Relaxed point defects in SiSn2Cu6S9 (C2)

Each is one defect in a periodic cell, named by the atoms that it adds and removes. Nearby atoms may have rearranged, and its site needn't be the most stable one. Unless it was free, the lattice is the bulk crystal's, which may come from another functional.

One S vacancy (Cu18S26Si3Sn6, charge -2), relaxed in r2SCAN+rVV10:
53
Lattice="5.3133 2.6658 7.9677 2.6712 5.3316 -7.9815 -7.9844 7.9973 0.0138" pbc="T T T"
Si 2.593 5.425 -7.902
Sn -0.083 10.641 -5.381
Cu -5.297 10.778 -5.33
Cu -2.806 13.202 -5.317
Sn -0.032 5.915 -4.978
S -1.403 9.097 -4.098
S -3.809 11.743 -3.897
Sn 2.767 5.624 -3.083
Sn -5.227 7.956 -2.651
Cu -0.1 2.813 -2.604
Cu 5.475 7.859 -2.554
Cu -2.451 10.448 -2.591
Cu -0.083 13.334 -2.551
Cu -0.395 8.344 -2.321
S 1.276 4.064 -1.255
S -1.241 6.526 -1.298
S 4.137 6.607 -1.253
S -3.917 9.358 -1.213
S -1.268 11.882 -1.206
S 1.213 9.322 -1.137
Si 0.072 5.373 -0.082
Cu 2.644 7.788 -0.095
Cu -2.581 7.914 -0.06
Cu 5.276 10.543 -0.056
Cu 2.602 2.66 -0.034
Si 0.015 10.78 0.041
Cu 2.595 13.303 0.005
Cu -2.547 13.34 0.051
S -1.198 3.978 1.121
S 3.815 9.294 1.13
S 3.93 4.054 1.218
S -4.073 6.741 1.236
S -1.179 9.325 1.207
S 1.298 1.231 1.268
S 1.245 6.53 1.251
S 6.715 6.828 1.311
S 1.207 11.959 1.309
Cu 0.353 2.958 2.327
Cu 2.468 10.472 2.487
Cu 2.565 5.229 2.621
Cu 0.07 7.975 2.561
Sn -2.767 10.672 2.672
S 3.953 6.564 3.864
S 1.473 3.786 4.016
S -1.363 6.83 4.023
S 1.439 9.134 3.972
S -4.076 9.171 4.023
S -1.376 12.203 4.05
Sn 0.115 5.302 5.34
Cu 2.774 7.844 5.271
S 4.089 3.95 6.722
S 1.383 6.751 6.743
S -1.516 9.363 6.841

One S vacancy (Cu18S26Si3Sn6, charge -1, atomic moments summing to 0.8 μB), relaxed in r2SCAN+rVV10:
53
Lattice="5.3133 2.6658 7.9677 2.6712 5.3316 -7.9815 -7.9844 7.9973 0.0138" pbc="T T T"
Si 2.597 5.419 -7.927
Sn -0.074 10.639 -5.393
Cu -5.286 10.801 -5.345
Cu -2.775 13.181 -5.321
Sn 0.041 5.746 -4.986
S -1.388 9.109 -4.086
S -3.829 11.777 -3.891
Sn 2.708 5.597 -3.022
Sn -5.224 7.957 -2.655
Cu -0.09 2.804 -2.592
Cu 5.468 7.867 -2.553
Cu -2.469 10.447 -2.592
Cu -0.078 13.341 -2.566
Cu -0.361 8.35 -2.313
S -1.222 6.527 -1.321
S 4.084 6.656 -1.259
S 1.278 4.053 -1.237
S -3.934 9.37 -1.215
S -1.269 11.89 -1.224
S 1.23 9.364 -1.117
Si 0.078 5.401 -0.065
Cu -2.566 7.93 -0.098
Cu 5.282 10.553 -0.06
Cu 2.567 2.617 -0.002
Cu 2.659 7.878 -0.043
Cu -2.599 13.323 -0.006
Cu 2.603 13.307 0.007
Si 0.007 10.801 0.05
S -1.182 3.982 1.11
S 3.916 4.041 1.203
S -4.046 6.744 1.221
S -1.19 9.335 1.2
S 3.877 9.314 1.211
S 1.272 1.201 1.293
S 1.256 6.562 1.265
S 6.706 6.771 1.252
S 1.219 11.972 1.313
Cu 0.357 2.952 2.326
Cu 2.469 10.491 2.504
Cu 2.54 5.197 2.602
Cu 0.057 8.004 2.567
Sn -2.783 10.675 2.661
S 3.929 6.525 3.877
S 1.469 3.78 4.021
S -1.365 6.836 4.009
S 1.442 9.137 3.982
S -4.085 9.174 4.022
S -1.372 12.193 4.031
Sn 0.119 5.314 5.324
Cu 2.771 7.841 5.278
S 4.085 3.952 6.713
S 1.382 6.737 6.747
S -1.511 9.35 6.833

One Cu vacancy (Cu17S27Si3Sn6, charge -1), loosely relaxed in r2SCAN+rVV10:
53
Lattice="5.3133 2.6658 7.9677 2.6712 5.3316 -7.9815 -7.9844 7.9973 0.0138" pbc="T T T"
Sn -0.057 10.635 -5.391
Cu -2.812 13.283 -5.406
S 1.342 6.858 -4.019
S -1.388 9.213 -3.963
S -3.886 11.832 -3.991
Sn 2.766 5.347 -2.688
Cu -0.067 2.699 -2.55
Cu -2.548 5.265 -2.613
Sn -5.201 7.96 -2.641
Cu -0.021 8.012 -2.615
Cu -2.577 10.582 -2.616
Cu -0.067 13.359 -2.6
S -1.249 6.615 -1.251
S 1.199 4.05 -1.181
S 4.069 6.731 -1.243
S -3.933 9.397 -1.214
S 1.214 9.382 -1.192
S -1.268 11.929 -1.246
Si 0.019 0.15 0.026
Cu 2.578 2.621 0.008
Cu -2.563 2.682 0.004
Si -0.026 5.454 0.023
Cu -2.628 7.961 -0.015
Cu 2.62 7.985 -0.012
Si 0.003 10.789 -0.006
Cu -2.634 13.298 -0.014
Cu 2.593 13.304 -0.006
S -1.094 4.009 1.24
S 3.876 4.087 1.239
S 6.797 6.678 1.179
S -1.182 9.358 1.196
S 3.929 9.414 1.218
S 1.198 1.308 1.286
S 1.256 6.618 1.256
S -4.09 6.74 1.253
S 1.257 11.913 1.279
Cu 2.506 5.281 2.618
Cu 0.048 8.023 2.579
Sn 5.226 8.013 2.629
Cu 2.581 10.599 2.6
Sn -2.812 10.662 2.626
Cu 0.03 13.332 2.58
S 1.398 3.821 3.935
S 3.918 6.533 4.001
S -1.344 6.832 4.016
S -4.093 9.183 4.011
S 1.456 9.167 3.966
S -1.369 12.161 4.017
Cu 2.724 2.613 5.296
Sn 0.187 5.314 5.301
S 4.037 3.905 6.721
S 1.412 6.752 6.777
S -1.489 9.354 6.799

One Si vacancy (Cu18S27Si2Sn6, charge -4), loosely relaxed in r2SCAN+rVV10:
53
Lattice="5.3133 2.6658 7.9677 2.6712 5.3316 -7.9815 -7.9844 7.9973 0.0138" pbc="T T T"
S 1.281 6.799 -4.061
S -1.387 9.204 -3.979
S -3.834 11.833 -4.033
Sn 2.742 5.286 -2.727
Cu -2.584 5.294 -2.629
Cu -0.016 7.997 -2.621
Cu -2.577 10.578 -2.628
Cu 0.062 13.375 -2.472
S 4.077 6.705 -1.324
S -3.916 9.365 -1.262
S 1.192 3.988 -1.151
S -1.237 6.6 -1.237
S 1.19 9.38 -1.191
S -1.263 11.913 -1.233
Cu 2.628 7.922 -0.069
Si 0.004 5.405 -0.005
Cu -2.643 7.948 -0.01
Si -0.003 10.778 0.017
Cu -2.596 13.373 0.013
Cu -5.33 10.562 0.09
S -1.183 3.965 1.129
S 3.92 4.098 1.214
S 6.805 6.628 1.225
S -1.216 9.366 1.221
S 3.901 9.392 1.178
S 1.322 1.289 1.296
S 1.251 6.587 1.251
S -4.128 6.78 1.3
S 1.253 11.922 1.273
Cu 0.081 2.634 2.47
Sn 5.232 7.879 2.46
Sn -2.731 5.332 2.591
Cu 2.572 5.296 2.633
Cu 0.041 8.011 2.586
Cu -5.394 8.099 2.641
Cu 2.591 10.596 2.565
Cu 0.001 13.321 2.626
Sn -2.828 10.699 2.713
S 1.366 3.809 3.872
S 3.919 6.57 4.017
S -1.344 6.833 4.036
S 1.429 9.213 3.955
S -4.032 9.192 4.137
S -1.329 12.126 4.067
Cu 2.758 2.763 5.297
Cu 5.152 5.298 5.424
Sn 0.256 5.371 5.365
Sn 0.004 10.492 5.452
S 4.049 3.874 6.712
S 1.398 6.883 6.845
S -1.56 9.452 6.889
Cu 2.685 5.255 7.717
Cu -0.144 8.099 7.934

One Si vacancy (Cu18S27Si2Sn6, charge -2, atomic moments summing to 1.7 μB), loosely relaxed in r2SCAN+rVV10:
53
Lattice="5.3133 2.6658 7.9677 2.6712 5.3316 -7.9815 -7.9844 7.9973 0.0138" pbc="T T T"
Cu -2.831 13.388 -5.338
S 1.283 6.824 -4.031
S -1.387 9.205 -3.986
S -3.869 11.814 -4.014
Sn 2.774 5.328 -2.729
Cu -2.604 5.312 -2.615
Cu -0.036 8.026 -2.61
Cu -2.583 10.569 -2.637
Cu -0.004 13.369 -2.54
S 4.077 6.696 -1.267
S -3.921 9.356 -1.272
S 1.25 4.015 -1.198
S -1.232 6.593 -1.235
S 1.199 9.374 -1.177
S -1.287 11.909 -1.24
Si 0.036 5.428 -0.01
Cu -2.651 7.941 -0.021
Cu 2.636 7.963 -0.029
Si -0.02 10.789 0.015
Cu 2.539 13.378 -0.038
Cu -5.338 10.567 0.066
Cu -2.622 13.308 0.07
S -1.139 3.976 1.159
S 6.803 6.648 1.173
S -1.21 9.345 1.203
S 3.911 9.401 1.228
S 1.314 1.317 1.283
S 3.875 4.072 1.255
S 1.267 6.599 1.271
S -4.133 6.78 1.286
S 1.248 11.923 1.266
Sn 5.27 7.872 2.482
Cu 0.136 2.644 2.559
Sn -2.752 5.325 2.571
Cu 0.051 8.032 2.585
Cu 2.571 10.617 2.57
Cu -0.01 13.347 2.572
Cu 2.567 5.318 2.66
Sn -2.783 10.689 2.684
S 1.426 3.834 3.962
S 3.91 6.59 4.029
S -1.347 6.825 4.01
S 1.442 9.219 3.957
S -1.309 12.131 4.033
S -4.06 9.177 4.059
Cu 2.793 2.677 5.354
Cu 5.224 5.35 5.377
Sn 0.164 5.354 5.354
Sn 0.01 10.489 5.441
S 4.033 3.983 6.623
S 1.392 6.797 6.811
S -1.54 9.389 6.829
Cu 2.694 5.223 7.808

One Si vacancy (Cu18S27Si2Sn6, charge -3, atomic moments summing to 0.8 μB), relaxed in r2SCAN+rVV10:
53
Lattice="5.3133 2.6658 7.9677 2.6712 5.3316 -7.9815 -7.9844 7.9973 0.0138" pbc="T T T"
Cu -2.853 13.393 -5.351
S 1.296 6.827 -4.055
S -1.373 9.22 -3.996
S -3.863 11.821 -3.99
Sn 2.769 5.347 -2.718
Cu -2.576 5.293 -2.628
Cu -0.027 8.009 -2.626
Cu -2.561 10.564 -2.622
Cu -0.014 13.383 -2.531
S 4.088 6.708 -1.262
S -3.915 9.35 -1.268
S 1.233 4.022 -1.196
S -1.238 6.598 -1.238
S 1.19 9.383 -1.192
S -1.28 11.92 -1.226
Si 0.021 5.426 -0.006
Cu -2.646 7.943 -0.011
Cu 2.62 7.957 -0.045
Si -0.004 10.8 0.02
Cu -5.349 10.549 0.056
Cu -2.617 13.321 0.084
S -1.159 3.98 1.156
S 3.872 4.059 1.238
S 6.811 6.621 1.222
S -1.2 9.36 1.208
S 3.918 9.404 1.193
S 1.283 1.31 1.258
S 1.266 6.591 1.262
S -4.149 6.785 1.286
S 1.263 11.936 1.27
Cu 0.151 2.686 2.516
Sn 5.248 7.876 2.469
Sn -2.749 5.347 2.559
Cu 2.57 5.304 2.65
Cu 0.043 8.013 2.587
Cu 2.59 10.604 2.563
Cu -0.001 13.321 2.625
Sn -2.799 10.691 2.697
S 1.445 9.205 3.946
S 1.412 3.841 3.972
S 3.93 6.568 4.022
S -1.365 6.833 4.023
S -4.081 9.174 4.056
S -1.324 12.12 4.064
Cu 2.822 2.688 5.333
Cu 5.168 5.299 5.425
Sn 0.177 5.372 5.356
Sn 0.018 10.481 5.437
S 4.066 3.905 6.71
S 1.4 6.818 6.805
S -1.556 9.409 6.831
Cu 2.716 5.256 7.764
Cu -0.129 8.071 7.896

One Si vacancy (Cu18S27Si2Sn6, charge -1, atomic moments summing to 0.8 μB), loosely relaxed in r2SCAN+rVV10:
53
Lattice="5.3133 2.6658 7.9677 2.6712 5.3316 -7.9815 -7.9844 7.9973 0.0138" pbc="T T T"
Sn -0.088 10.656 -5.409
Cu -2.824 13.386 -5.338
S 1.295 6.833 -4.03
S -1.387 9.202 -3.984
S -3.858 11.814 -4.014
Sn 2.789 5.34 -2.724
Cu -2.606 5.318 -2.614
Cu -0.036 8.023 -2.612
Cu -2.583 10.569 -2.631
Cu -0.014 13.381 -2.538
S 4.09 6.71 -1.253
S -3.93 9.367 -1.263
S 1.238 4.015 -1.223
S -1.235 6.595 -1.238
S 1.2 9.366 -1.17
S -1.282 11.909 -1.242
Cu 2.525 13.35 -0.053
Si 0.03 5.433 -0.01
Cu -2.653 7.945 -0.026
Cu 2.641 7.969 -0.012
Si -0.018 10.783 0.021
Cu -5.356 10.588 0.062
Cu -2.628 13.284 0.066
S -1.144 3.976 1.165
S 6.797 6.623 1.177
S -1.211 9.339 1.205
S 3.921 9.413 1.222
S 1.328 1.313 1.277
S 3.853 4.076 1.257
S 1.271 6.594 1.271
S -4.129 6.762 1.265
S 1.236 11.927 1.277
Sn 5.278 7.884 2.484
Cu 0.16 2.63 2.558
Cu 0.054 8.03 2.581
Cu 2.572 10.616 2.565
Cu -0.018 13.354 2.597
Cu 2.583 5.337 2.675
Sn -2.781 10.684 2.668
S 1.434 3.844 3.959
S 3.915 6.601 4.034
S -1.35 6.83 4.007
S 1.445 9.216 3.951
S -1.323 12.123 4.032
S -4.074 9.183 4.061
Cu 2.798 2.682 5.351
Cu 5.206 5.342 5.382
Sn 0.138 5.351 5.356
Sn 0.018 10.488 5.437
S 4.044 3.969 6.635
S 1.394 6.786 6.795
S -1.538 9.387 6.827
Cu 2.712 5.229 7.803

One Sn vacancy (Cu18S27Si3Sn5, charge -4), relaxed in r2SCAN+rVV10:
53
Lattice="5.3133 2.6658 7.9677 2.6712 5.3316 -7.9815 -7.9844 7.9973 0.0138" pbc="T T T"
Cu -2.817 13.269 -5.353
Sn -0.047 10.658 -5.308
S 1.26 6.877 -4.094
S -1.419 9.223 -3.976
S -3.952 11.86 -3.946
Sn 2.706 5.534 -2.789
Cu -2.396 5.189 -2.692
Cu -0.154 2.859 -2.625
Cu -0.027 8.005 -2.633
Sn 2.912 10.325 -2.561
Cu -2.593 10.594 -2.626
Cu -0.019 13.268 -2.562
S -3.93 9.32 -1.282
S 1.228 4.094 -1.204
S -1.265 6.582 -1.221
S 4.029 6.807 -1.222
S -1.315 11.921 -1.188
S 0.964 9.279 -0.982
Cu -5.407 10.562 -0.083
Cu 5.217 10.578 -0.075
Cu 5.378 5.432 -0.006
Si 0.028 5.461 0.025
Cu -2.643 7.945 0.001
Si 7.871 8.043 0.048
Cu 2.614 13.21 -0.046
Cu 2.694 8.178 0.09
Si -0.072 10.764 0.08
S 3.926 4.003 1.102
S 1.252 1.237 1.215
S -1.132 4.015 1.208
S 1.289 6.613 1.263
S -4.099 6.693 1.284
S 6.674 6.845 1.26
S -1.285 9.369 1.32
S 1.2 11.932 1.315
S 4.113 9.303 1.367
Cu 2.575 10.454 2.424
Cu 2.885 5.436 2.498
Cu 0.146 2.676 2.648
Cu 0.052 8.002 2.607
Cu -0.061 13.424 2.552
Sn -2.874 10.702 2.742
S 1.684 3.939 3.714
S 4.068 6.686 3.849
S 1.554 9.126 3.935
S -1.42 12.251 4.048
S -1.262 6.746 4.061
S -4.097 9.132 4.092
Sn 0.071 10.557 5.226
Cu 2.678 2.671 5.322
S 1.434 6.765 6.648
S 4.074 3.962 6.705
S -1.494 9.336 6.827

One Sn vacancy (Cu18S27Si3Sn5, charge -3, atomic moments summing to 0.8 μB), loosely relaxed in r2SCAN+rVV10:
53
Lattice="5.3133 2.6658 7.9677 2.6712 5.3316 -7.9815 -7.9844 7.9973 0.0138" pbc="T T T"
Si 2.57 5.387 -7.905
Sn -0.082 10.613 -5.354
Cu -2.805 13.296 -5.369
S 1.206 6.794 -4.078
S -3.916 11.874 -3.958
S -1.402 9.2 -3.945
Sn 2.703 5.513 -2.799
Cu -0.175 2.887 -2.646
Cu -0.008 7.988 -2.608
Cu -2.596 10.586 -2.632
Cu -0.058 13.341 -2.564
S -3.936 9.354 -1.264
S 1.226 4.086 -1.213
S -1.266 6.573 -1.235
S 4.066 6.731 -1.245
S -1.273 11.91 -1.216
S 1.192 9.346 -1.136
Cu 2.583 2.61 -0.077
Si 0.036 5.464 0.002
Cu -2.646 7.944 -0.029
Cu 5.291 10.523 -0.044
Si 0.001 10.786 0.037
Cu 2.572 13.292 0.014
Cu -2.58 13.373 0.016
Cu 2.743 8.088 0.072
S 1.251 1.272 1.229
S -1.134 4.003 1.184
S 3.89 4.045 1.182
S -1.198 9.338 1.22
S 1.301 6.601 1.254
S -4.087 6.733 1.278
S 6.692 6.823 1.25
S 1.228 11.918 1.34
S 4.096 9.276 1.359
Cu 2.622 10.444 2.474
Cu 0.04 2.63 2.649
Cu 2.676 5.333 2.632
Cu 0.072 8.004 2.588
Cu -0.037 13.435 2.56
Sn -2.79 10.723 2.659
S 3.998 6.666 3.822
S 1.481 3.861 3.906
S -1.332 6.804 4.034
S 1.538 9.108 3.968
S -4.066 9.192 4.025
S -1.426 12.264 4.043
Sn 0.087 10.602 5.224
Cu 2.736 2.61 5.332
Cu 2.854 7.793 5.309
Sn 0.167 5.269 5.356
S 4.099 3.952 6.685
S 1.406 6.744 6.783
S -1.485 9.373 6.817

One interstitial S atom (Cu18S28Si3Sn6, charge -2), loosely relaxed in r2SCAN+rVV10:
55
Lattice="5.3133 2.6658 7.9677 2.6712 5.3316 -7.9815 -7.9844 7.9973 0.0138" pbc="T T T"
S 2.32 4.477 -6.414
Cu 2.711 7.892 -5.365
Sn -0.147 10.69 -5.274
Cu -4.6 10.633 -5.206
S 1.273 6.629 -4.034
S -1.303 9.072 -3.952
S -3.321 12.077 -4.042
S -6.259 10.649 -3.611
Sn -5.313 8.351 -2.978
Sn 2.737 4.935 -2.831
Cu 5.424 7.762 -2.63
Cu 0.079 7.9 -2.582
Cu -2.457 10.541 -2.649
Cu -0.208 2.765 -2.471
Cu -2.701 5.429 -2.45
S 3.869 6.584 -1.425
S -3.89 9.447 -1.287
S -1.174 11.91 -1.29
S -1.242 6.637 -1.161
S 1.21 9.336 -1.167
S 1.069 4.108 -0.975
Cu -3.12 12.821 -0.421
Cu 2.78 2.829 -0.077
Cu -2.638 8.084 -0.063
Si -7.736 8.254 -0.088
Cu -2.584 2.622 -0.002
Cu 2.572 7.82 -0.045
Si -0.017 10.742 0.026
Cu 2.555 13.332 -0.042
Si -0.039 5.501 0.16
S -3.999 6.701 1.122
S 1.462 1.459 1.188
S 3.924 9.278 1.154
S -1.237 9.419 1.203
S 1.344 11.854 1.237
S -1.224 4.024 1.321
S 5.883 5.873 1.297
S 1.236 6.621 1.415
S 3.884 3.975 1.462
Cu -5.108 8.157 2.383
Sn 5.024 7.77 2.642
Cu 0.048 8.16 2.615
Cu 2.655 10.525 2.562
Cu 2.502 5.231 2.749
Sn -2.405 10.945 3.023
S -3.949 9.279 3.947
S 1.386 3.727 4.047
S -1.354 6.887 4.049
S 1.421 9.278 4.021
S 3.642 6.592 4.212
Sn 0.107 5.303 5.323
Cu -2.702 8.159 5.428
S 4.047 3.864 6.719
S -1.304 9.503 6.674
S 1.366 6.697 6.811

One interstitial Cu atom (Cu19S27Si3Sn6, charge +1), loosely relaxed in r2SCAN+rVV10:
55
Lattice="5.3133 2.6658 7.9677 2.6712 5.3316 -7.9815 -7.9844 7.9973 0.0138" pbc="T T T"
Sn -0.025 10.643 -5.284
Cu -2.739 13.191 -5.196
S 1.327 6.862 -3.969
S -1.375 9.169 -3.966
S -3.902 11.762 -3.94
Sn 2.807 5.346 -2.671
Cu -2.416 10.652 -2.658
Cu -2.552 5.28 -2.614
Cu 5.404 7.909 -2.614
Cu -0.037 8.036 -2.571
Cu -0.016 13.366 -2.539
S 1.132 4.074 -1.254
S -1.239 6.592 -1.256
S -3.884 9.422 -1.315
S 4.066 6.737 -1.207
S 1.214 9.366 -1.165
S -1.234 11.94 -1.217
Cu 2.71 2.961 -0.2
Si -0.04 0.11 0.03
Cu -2.615 2.644 -0.014
Si 0.012 5.483 0.023
Cu -2.516 7.959 -0.025
Cu 2.629 7.993 0.01
Si 0.032 10.797 0.024
Cu -2.605 13.313 -0.025
Cu 2.602 13.286 -0.012
Cu -4.71 8.801 0.671
S -1.161 4.025 1.199
S 6.784 6.669 1.204
S -1.155 9.351 1.208
S 3.918 9.422 1.238
S 1.191 1.249 1.349
S 3.916 4.145 1.261
S 1.276 6.615 1.277
S -4.052 6.667 1.269
S 1.284 11.933 1.293
Cu 0.059 2.771 2.63
Cu 2.533 5.304 2.622
Cu 0.052 8.01 2.587
Sn 5.202 8.006 2.635
Cu 2.56 10.588 2.608
Sn -2.8 10.651 2.62
Cu 0.035 13.329 2.577
S 1.476 3.854 3.999
S 3.892 6.548 4.012
S 1.458 9.154 3.967
S -1.385 12.181 3.997
S -1.319 6.855 4.055
S -4.062 9.186 4.08
Sn 0.077 10.624 5.259
Sn 0.163 5.326 5.368
Cu 5.207 5.331 5.371
S 4.038 3.923 6.739
S 1.431 6.763 6.771
S -1.457 9.382 6.846

One interstitial Si atom (Cu18S27Si4Sn6, charge +2), relaxed in r2SCAN+rVV10:
55
Lattice="5.3133 2.6658 7.9677 2.6712 5.3316 -7.9815 -7.9844 7.9973 0.0138" pbc="T T T"
Si -1.831 9.076 -7.015
Sn -0.287 10.577 -5.421
Cu -5.21 10.752 -5.4
Sn -0.018 5.343 -5.259
Cu -2.82 13.39 -5.284
S -3.836 11.856 -3.981
S 1.363 6.883 -3.931
S -1.405 9.152 -3.766
Sn -5.21 8.076 -2.694
Cu -0.03 2.745 -2.595
Sn 2.814 5.311 -2.635
Cu -2.482 5.351 -2.622
Cu 5.424 7.936 -2.559
Cu -2.575 10.621 -2.574
Cu -0.076 13.345 -2.595
Cu -0.027 7.933 -2.495
S 1.202 4.057 -1.18
S -1.294 6.596 -1.165
S 4.1 6.719 -1.202
S -3.957 9.459 -1.22
S -1.256 11.946 -1.21
S 1.204 9.314 -1.146
Cu -5.046 5.876 -0.228
Cu -2.631 8.084 -0.053
Si 0.008 0.183 0.022
Cu -2.525 2.605 0.04
Cu 2.58 2.657 -0.012
Si 0.012 5.451 0.037
Cu 2.562 7.848 -0.037
Si -0.057 10.711 -0.026
Cu -2.631 13.272 0.027
S -1.132 4.032 1.244
S 3.856 4.092 1.241
S 6.805 6.704 1.176
S 3.848 9.319 1.213
S -1.199 9.352 1.226
S 1.247 1.313 1.288
S 1.254 6.589 1.312
S 1.24 11.831 1.327
S -4.03 7.035 1.351
Cu 0.098 2.735 2.627
Cu 2.538 5.285 2.641
Cu -0.03 7.944 2.581
Sn -2.827 10.677 2.63
Cu 2.595 10.499 2.86
S -1.36 12.217 3.94
S 1.491 3.847 4.029
S 3.899 6.554 4.015
S -1.484 6.808 3.954
S 1.332 9.067 4.042
S -4.084 9.253 4.087
Sn -0.055 5.253 5.191
S 4.075 3.969 6.698
S 1.277 6.717 6.721
S -1.517 9.436 6.738

One interstitial Sn atom (Cu18S27Si3Sn7, charge +4), loosely relaxed in r2SCAN+rVV10:
55
Lattice="5.3133 2.6658 7.9677 2.6712 5.3316 -7.9815 -7.9844 7.9973 0.0138" pbc="T T T"
Sn -0.878 9.496 -6.502
Cu -2.842 13.29 -5.423
Sn -0.996 11.751 -4.179
S 1.337 6.838 -3.996
S -3.981 11.833 -4.013
S -1.367 9.195 -3.899
Cu -2.473 5.277 -2.714
Sn -5.13 7.978 -2.726
Cu 0.01 2.696 -2.592
Sn 2.745 5.344 -2.613
Cu -0.007 8.008 -2.566
Cu -2.715 10.587 -2.545
Cu -0.006 13.451 -2.516
S -1.241 6.558 -1.284
S 1.221 4.011 -1.198
S 4.115 6.735 -1.25
S 1.235 9.338 -1.194
S -1.266 11.931 -1.22
S -3.924 9.328 -1.15
Cu 2.549 13.282 -0.079
Si 0.014 0.13 -0.028
Cu 2.611 2.634 -0.026
Si 0.001 5.422 -0.015
Cu -2.586 7.879 -0.041
Cu 2.617 7.894 -0.04
Si 0.01 10.725 -0.017
Cu -2.625 13.314 -0.023
S 6.818 6.684 1.141
S -1.181 9.309 1.147
S 3.967 9.328 1.141
S 1.262 1.286 1.224
S -1.071 3.959 1.185
S 3.91 4.063 1.182
S 1.292 6.55 1.229
S -4.02 6.693 1.249
S 1.223 11.917 1.254
Cu 0.16 8.052 2.446
Cu -0.02 13.316 2.526
Cu 0.1 2.649 2.614
Cu 2.623 5.291 2.552
Sn 5.261 7.949 2.623
Cu 2.598 10.595 2.561
Sn -2.728 10.691 2.56
S 1.475 3.877 3.899
S -1.228 6.943 3.94
S 1.514 9.135 3.899
S 3.968 6.481 3.978
S -4.072 9.229 3.997
S -1.328 12.153 3.982
Sn 0.061 5.301 5.221
Cu 2.677 2.612 5.273
S 4.119 3.846 6.573
S 1.44 6.747 6.613
S -1.415 9.408 6.784
Cu 2.819 5.244 7.712

One interstitial Sn atom (Cu18S27Si3Sn7, charge +2, atomic moments summing to 1.7 μB), loosely relaxed in r2SCAN+rVV10:
55
Lattice="5.3133 2.6658 7.9677 2.6712 5.3316 -7.9815 -7.9844 7.9973 0.0138" pbc="T T T"
Sn -0.861 9.522 -6.429
Cu -2.794 13.22 -5.455
Sn -0.963 11.647 -4.222
S 1.303 6.877 -3.998
S -3.993 11.829 -4.022
S -1.566 9.056 -3.783
Cu -2.466 5.26 -2.669
Sn 2.755 5.371 -2.66
Sn -5.122 7.968 -2.699
Cu 0.034 2.689 -2.614
Cu -0.038 8.033 -2.565
Cu -2.743 10.591 -2.519
Cu -0.007 13.449 -2.545
S -1.212 6.555 -1.267
S 4.121 6.745 -1.284
S 1.243 4.035 -1.227
S 1.235 9.379 -1.23
S -1.27 11.955 -1.221
S -3.968 9.366 -1.126
Cu 2.58 7.899 -0.119
Cu -2.535 7.962 -0.087
Si 0.024 0.133 -0.007
Cu 2.56 2.648 -0.003
Si 0.035 5.423 0.002
Si 0.017 10.759 -0.04
Cu -2.641 13.323 -0.026
S -1.022 3.967 1.144
S 6.812 6.681 1.139
S -4.009 6.778 1.134
S -1.141 9.337 1.146
S 3.906 4.068 1.189
S 1.33 6.57 1.226
S 3.901 9.28 1.155
S 1.262 11.924 1.215
S 1.254 1.27 1.272
Cu 0.16 8.047 2.442
Cu -0.003 13.295 2.5
Cu 0.083 2.681 2.62
Cu 2.609 5.287 2.571
Sn 5.252 7.954 2.623
Cu 2.529 10.541 2.575
Sn -2.73 10.683 2.563
S 1.485 3.859 3.92
S 1.489 9.095 3.943
S 3.969 6.486 3.992
S -1.183 6.976 3.971
S -4.065 9.241 3.979
S -1.307 12.135 3.975
Sn 0.101 5.326 5.195
Cu 2.743 2.621 5.292
S 4.145 3.877 6.608
S 1.465 6.695 6.641
S -1.435 9.412 6.778
Cu 2.714 5.118 7.767
Cu -0.064 8.002 7.875

One interstitial Sn atom (Cu18S27Si3Sn7, charge +3, atomic moments summing to 0.9 μB), loosely relaxed in r2SCAN+rVV10:
55
Lattice="5.3133 2.6658 7.9677 2.6712 5.3316 -7.9815 -7.9844 7.9973 0.0138" pbc="T T T"
Sn -0.848 9.481 -6.51
Cu -2.787 13.246 -5.419
Sn -1.002 11.675 -4.21
S 1.312 6.877 -4.007
S -3.971 11.827 -3.998
S -1.469 9.18 -3.814
Cu -2.465 5.258 -2.685
Sn -5.133 7.973 -2.697
Cu 0.024 2.697 -2.614
Sn 2.75 5.376 -2.645
Cu -0.039 8.032 -2.564
Cu -2.756 10.57 -2.467
Cu -0.019 13.426 -2.538
S -1.233 6.564 -1.282
S 4.121 6.746 -1.274
S 1.23 4.041 -1.229
S 1.235 9.361 -1.214
S -1.27 11.932 -1.224
S -3.996 9.345 -1.095
Cu 2.598 7.896 -0.093
Cu -2.543 7.956 -0.08
Si 0.019 0.113 -0.008
Cu 2.538 2.675 0.018
Si 0.02 5.435 -0.008
Si 0.033 10.752 -0.022
Cu -2.63 13.321 -0.044
S -1.035 3.959 1.12
S 3.916 4.072 1.18
S 1.316 6.578 1.226
S -3.964 6.743 1.205
S 6.817 6.667 1.15
S -1.148 9.34 1.154
S 3.916 9.283 1.17
S 1.27 11.932 1.23
S 1.256 1.254 1.264
Cu 2.613 5.288 2.549
Cu 0.164 8.057 2.458
Cu 0.017 13.303 2.523
Cu 0.089 2.683 2.593
Sn 5.258 7.943 2.627
Cu 2.576 10.582 2.593
Sn -2.732 10.696 2.562
S 1.492 3.862 3.906
S -1.241 6.937 3.925
S 1.505 9.124 3.936
S 3.962 6.48 3.983
S -4.061 9.238 3.995
S -1.31 12.146 3.979
Sn 0.074 5.306 5.198
Cu 2.731 2.623 5.294
S 4.155 3.858 6.591
S 1.448 6.711 6.609
S -1.433 9.394 6.777
Cu 2.666 5.078 7.679
Cu -0.062 8.013 7.885
